Relaxed point defects in TlDyS2 (R-3m)

Each is one defect in a periodic cell, named by the atoms that it adds and removes. Nearby atoms may have rearranged, and its site needn't be the most stable one. Unless it was free, the lattice is the bulk crystal's, which may come from another functional.

Ca in place of one Dy atom (CaDy11S24Tl12, charge +1), relaxed in r2SCAN+rVV10:
48
Lattice="-7.9674 2.3 -7.4581 -1.9918 -8.0499 -7.4581 -9.9592 1.15 7.4581" pbc="T T T"
Tl -9.973 -5.711 -14.756
Dy -9.957 -3.45 -11.189
S -6.001 -5.766 -9.702
S -9.935 -5.733 -9.682
S -11.955 -2.317 -9.7
S -7.942 -2.286 -9.706
Tl -7.992 -4.572 -7.621
Tl -15.929 -4.594 -7.476
Tl -9.91 -1.107 -7.489
Tl -11.934 -4.595 -7.415
Tl -4.041 -4.621 -7.43
Tl -5.962 -1.17 -7.259
S -13.951 -3.46 -5.268
S -9.931 -3.243 -5.313
S -11.815 -0.04 -5.264
S -4.009 -6.915 -5.209
S -17.949 -3.463 -5.238
S -5.999 -3.475 -5.202
S -7.939 0.016 -5.228
Dy -13.954 -5.752 -3.763
Dy -15.955 -2.336 -3.768
Ca -10.177 -5.37 -3.733
Dy -11.93 -2.336 -3.732
Dy -7.958 -2.282 -3.701
Dy -3.975 -2.313 -3.732
Dy -13.729 0.778 -3.731
Dy -9.908 1.144 -3.694
Dy -5.976 1.145 -3.732
Dy -5.988 -5.758 -3.61
S -1.953 -1.143 -2.263
S -12.14 -4.52 -2.15
S -7.924 -4.526 -2.177
S -13.972 -1.288 -2.195
S -9.947 -1.151 -2.191
S -5.939 -1.14 -2.234
S -11.911 2.235 -2.217
Tl -3.965 -0.021 -0.207
Tl -9.969 -3.464 -0.046
Tl -5.955 -3.446 -0.047
Tl -11.962 -0.015 0.046
Tl -7.969 0 0.004
S -7.928 -2.36 2.209
S -11.933 -2.305 2.237
S -13.969 1.129 2.23
S -10.038 1.147 2.167
S -6.434 0.883 2.836
Dy -9.944 -1.143 3.604
S -7.505 0.266 4.616

Ca in place of one Dy atom (CaDy22S46Tl23, charge -1), relaxed in r2SCAN+rVV10:
92
Lattice="-11.951 2.3 -7.4581 -9.9592 -10.3499 0 -11.951 4.6 7.4581" pbc="T T T"
S -23.904 -6.901 -5.219
S -19.915 -6.9 -5.216
S -21.913 -3.457 -5.221
S -17.925 -3.454 -5.224
S -13.941 -3.446 -5.215
S -15.93 0.003 -5.217
S -11.953 0 -5.223
Dy -25.892 -5.755 -3.723
Dy -21.912 -5.761 -3.725
Dy -17.926 -5.749 -3.724
Dy -13.941 -5.748 -3.724
Dy -23.902 -2.303 -3.728
Dy -19.919 -2.301 -3.732
Dy -15.934 -2.299 -3.731
Dy -11.949 -2.289 -3.73
Dy -17.923 1.149 -3.73
Dy -9.968 1.149 -3.728
Dy -13.932 1.153 -3.727
Dy -5.978 1.151 -3.727
S -21.907 -1.156 -2.254
S -5.975 -1.153 -2.253
S -17.929 -8.051 -2.239
S -13.949 -8.042 -2.235
S -27.872 -4.601 -2.233
S -23.895 -4.598 -2.238
S -19.92 -4.602 -2.241
S -15.935 -4.595 -2.232
S -11.947 -4.593 -2.235
S -25.896 -1.157 -2.245
S -17.932 -1.154 -2.249
S -13.945 -1.149 -2.238
S -9.956 -1.149 -2.237
S -19.918 2.297 -2.236
S -15.93 2.294 -2.235
S -11.947 2.3 -2.231
Tl -25.875 3.459 -0.06
Tl -21.929 3.46 -0.055
Tl -15.94 -6.909 0.003
Tl -11.954 -6.909 0.003
Tl -7.962 -6.907 -0.001
Tl -29.873 -3.444 -0.022
Tl -25.885 -3.445 0.002
Tl -21.913 -3.442 0.027
Tl -17.936 -3.447 0.003
Tl -13.946 -3.442 0.003
Tl -9.954 -3.442 0.001
Tl -5.967 -3.438 -0.004
Tl -27.876 -0.002 0.003
Tl -23.9 -0.006 -0.025
Tl -19.928 -0.002 0
Tl -15.94 -0.005 0.024
Tl -7.958 -0.001 0.023
Tl -3.991 0.001 -0.022
Tl -17.927 3.449 0.001
Tl -19.937 -6.91 0.066
Tl -11.949 0.021 0.057
Tl -13.923 3.444 0.06
S -13.944 -5.754 2.239
S -21.911 -5.671 2.217
S -17.93 -5.749 2.24
S -19.917 -2.294 2.247
S -15.945 -2.311 2.246
S -11.953 -2.304 2.232
S -7.96 -2.306 2.236
S -21.917 1.149 2.24
S -14.008 1.111 2.206
S -9.892 1.115 2.213
S -17.938 1.15 2.237
S -19.922 4.606 2.237
S -15.934 4.604 2.237
S -27.88 -2.295 2.251
S -23.904 -2.293 2.257
S -5.974 1.153 2.255
Dy -23.897 -4.608 3.735
Dy -19.923 -4.61 3.736
Dy -15.932 -4.604 3.732
Dy -21.909 -1.145 3.731
Dy -17.93 -1.147 3.729
Dy -13.936 -1.14 3.725
Dy -9.964 -1.142 3.725
Dy -19.919 2.305 3.726
Dy -15.922 2.298 3.723
Ca -11.951 2.299 3.731
Dy -7.978 2.303 3.737
S -21.907 -3.446 5.227
S -17.915 -3.439 5.217
S -11.949 -0.079 5.245
S -19.916 0.005 5.223
S -15.93 -0.002 5.22
S -14.009 3.486 5.248
S -9.894 3.489 5.255
Tl -11.952 4.58 7.404
